Relaxed structures: Im-3m Mo(100) on Fm-3m LiCl(100)

5 cells of Mo(100) on 4 of LiCl(100), with [012] along [011]; the film is strained by +2.1% and +2.1% in the plane and −1.2% along its normal. The learned potential PET-MAD placed the film on the substrate, for up to three pairs of terminations. DFT then relaxed up to 6 Å on each side of the interface, with the rest of the substrate held and the rest of the film rigid, and the same atoms of each slab alone.

The interface (Cl32Li32Mo40), relaxed in r2SCAN+rVV10:
104
Lattice="7.1879 0 0 0 7.1879 0 0 0 44.8" pbc="T T F"
Cl 0.003 3.591 6.924
Cl 3.597 3.591 6.924
Cl 0.003 7.185 6.924
Cl 3.597 7.185 6.924
Li 1.8 1.8 7.1
Li 5.394 1.8 7.1
Li 1.8 5.394 7.1
Li 5.394 5.394 7.1
Li 0.009 0.006 9.465
Li 3.603 0.006 9.465
Cl 1.797 1.794 9.531
Cl 5.391 1.794 9.531
Li 0.009 3.6 9.465
Li 3.603 3.6 9.465
Cl 1.797 5.388 9.531
Cl 5.391 5.388 9.531
Cl 0 0 12.05
Cl 3.594 0 12.05
Li 1.797 1.797 12.05
Li 5.391 1.797 12.05
Cl 0 3.594 12.05
Cl 3.594 3.594 12.05
Li 1.797 5.391 12.05
Li 5.391 5.391 12.05
Li 0 0 14.591
Li 3.594 0 14.591
Cl 1.797 1.797 14.591
Cl 5.391 1.797 14.591
Li 0 3.594 14.591
Li 3.594 3.594 14.591
Cl 1.797 5.391 14.591
Cl 5.391 5.391 14.591
Cl 0 0 17.132
Cl 3.594 0 17.132
Li 1.797 1.797 17.132
Li 5.391 1.797 17.132
Cl 0 3.594 17.132
Cl 3.594 3.594 17.132
Li 1.797 5.391 17.132
Li 5.391 5.391 17.132
Li 0 0 19.674
Li 3.594 0 19.674
Cl 1.797 1.797 19.674
Cl 5.391 1.797 19.674
Li 0 3.594 19.674
Li 3.594 3.594 19.674
Cl 1.797 5.391 19.674
Cl 5.391 5.391 19.674
Li 1.768 1.738 22.137
Cl 3.625 0.047 22.165
Cl 7.179 0.012 22.194
Li 5.362 1.768 22.166
Cl 3.583 3.623 22.232
Li 1.829 5.497 22.187
Li 5.411 5.48 22.194
Cl 7.153 3.628 22.277
Li 3.265 3.505 24.648
Cl 1.541 1.795 24.719
Li 6.963 3.34 24.698
Cl 2.295 5.563 24.779
Cl 5.051 1.958 24.966
Cl 5.906 5.467 25.153
Li 3.368 0.437 25.414
Li 0.518 6.86 25.442
Mo 5.563 0.025 27.385
Mo 1.278 1.629 27.373
Mo 4.264 2.873 27.419
Mo 6.914 4.475 27.439
Mo 2.676 5.736 27.387
Mo 3.405 0.81 28.703
Mo 1.984 3.681 28.744
Mo 0.578 6.586 28.711
Mo 6.329 2.263 28.765
Mo 4.817 5.117 28.781
Mo 5.58 0.102 30.378
Mo 1.271 1.542 30.386
Mo 4.136 2.964 30.398
Mo 7.021 4.423 30.398
Mo 2.695 5.855 30.392
Mo 3.424 0.82 31.852
Mo 6.297 2.258 31.868
Mo 1.983 3.697 31.864
Mo 4.858 5.133 31.867
Mo 0.546 6.575 31.855
Mo 5.578 0.103 33.474
Mo 1.265 1.541 33.474
Mo 4.14 2.978 33.474
Mo 7.016 4.416 33.474
Mo 2.703 5.854 33.474
Mo 3.423 0.825 34.982
Mo 6.298 2.262 34.982
Mo 1.985 3.7 34.982
Mo 4.86 5.137 34.982
Mo 0.548 6.575 34.982
Mo 5.581 0.105 36.625
Mo 1.268 1.543 36.625
Mo 4.143 2.98 36.625
Mo 7.018 4.418 36.625
Mo 2.705 5.856 36.625
Mo 3.428 0.826 37.927
Mo 6.303 2.263 37.927
Mo 1.991 3.701 37.927
Mo 4.866 5.138 37.927
Mo 0.553 6.576 37.927

The strained slab of Im-3m Mo(100) alone (Mo40), relaxed in r2SCAN+rVV10:
40
Lattice="7.1879 0 0 0 7.1879 0 0 0 24" pbc="T T F"
Mo 5.564 0.181 6.744
Mo 1.251 1.619 6.744
Mo 4.126 3.057 6.744
Mo 7.001 4.494 6.744
Mo 2.688 5.932 6.744
Mo 3.404 0.901 8.048
Mo 6.279 2.338 8.048
Mo 1.967 3.776 8.048
Mo 4.842 5.213 8.048
Mo 0.529 6.651 8.048
Mo 5.56 0.181 9.706
Mo 1.247 1.619 9.706
Mo 4.122 3.056 9.706
Mo 6.997 4.494 9.706
Mo 2.684 5.932 9.706
Mo 3.403 0.9 11.17
Mo 6.278 2.337 11.17
Mo 1.966 3.775 11.17
Mo 4.841 5.213 11.17
Mo 0.528 6.65 11.17
Mo 5.559 0.181 12.79
Mo 1.246 1.618 12.79
Mo 4.122 3.056 12.79
Mo 6.997 4.494 12.79
Mo 2.684 5.931 12.79
Mo 3.404 0.902 14.298
Mo 6.279 2.34 14.298
Mo 1.966 3.777 14.298
Mo 4.841 5.215 14.298
Mo 0.529 6.652 14.298
Mo 5.562 0.183 15.94
Mo 1.249 1.62 15.94
Mo 4.124 3.058 15.94
Mo 6.999 4.495 15.94
Mo 2.687 5.933 15.94
Mo 3.409 0.903 17.243
Mo 6.285 2.341 17.243
Mo 1.972 3.778 17.243
Mo 4.847 5.216 17.243
Mo 0.534 6.653 17.243
